Relaxed structures: Fe2CoGe

The amount of Cu in Fe2CoGe was varied, by putting it in place of one Co atom in cells of 32 and 16 atoms. In each cell the atoms and the lattice relaxed.

Cu substituting for Co in Fe2CoGe (F-43m), 12.5% Cu, spin-polarized, relaxed in PBEsol (VASP):
{"group": "F-43m", "cell": {"a": 11.291}, "sites": [["Co", "4c", 0.25, 0.25, 0.25], ["Co", "24f", 0, 0, 0.2496], ["Cu", "4d", 0.25, 0.25, 0.75], ["Fe", "4a", 0, 0, 0], ["Fe", "4b", 0, 0, 0.5], ["Fe", "16e", 0.1232, 0.1232, 0.6232], ["Fe", "16e", 0.1251, 0.1251, 0.1251], ["Fe", "24g", 0.001, 0.25, 0.75], ["Ge", "16e", 0.1237, 0.1237, 0.8763], ["Ge", "16e", 0.1254, 0.1254, 0.3746]]}

Cu substituting for Co in Fe2CoGe (F-43m), 25% Cu, spin-polarized, relaxed in PBEsol (VASP):
{"group": "P-43m", "cell": {"a": 5.661}, "sites": [["Co", "3d", 0, 0, 0.5], ["Cu", "1b", 0.5, 0.5, 0.5], ["Fe", "1a", 0, 0, 0], ["Fe", "3c", 0, 0.5, 0.5], ["Fe", "4e", 0.2468, 0.2468, 0.2468], ["Ge", "4e", 0.248, 0.248, 0.752]]}
